Relaxed surfaces of MgHg3Te4 (I-42m)

Miller indices refer to the conventional cell with roughly a = 6.5 Å, c = 13.0 Å. A slab's termination, or an adsorbate's site, needn't be the most stable one. Unless it was free, the lattice is the bulk crystal's, which may come from another functional.

A (001) slab (6 Hg, 2 Mg and 8 Te atoms), relaxed in r2SCAN+rVV10 with the first 8 atoms held:
16
Lattice="6.5025 0 0 0 6.5025 0 0 0 25.7209" pbc="T T F"
Hg 3.251 0 10.412
Hg 0 3.251 10.412
Te 4.896 1.607 12.056
Te 1.607 4.896 12.056
Mg 0 0 13.664
Hg 3.251 3.251 13.664
Te 1.607 1.607 15.273
Te 4.896 4.896 15.273
Hg 0 0 5.706
Te 1.512 1.512 8.78
Te 4.991 4.991 8.78
Mg 3.251 3.251 9.844
Hg 3.251 0 16.966
Hg 0 3.251 16.966
Te 4.239 2.264 18.559
Te 2.264 4.239 18.559
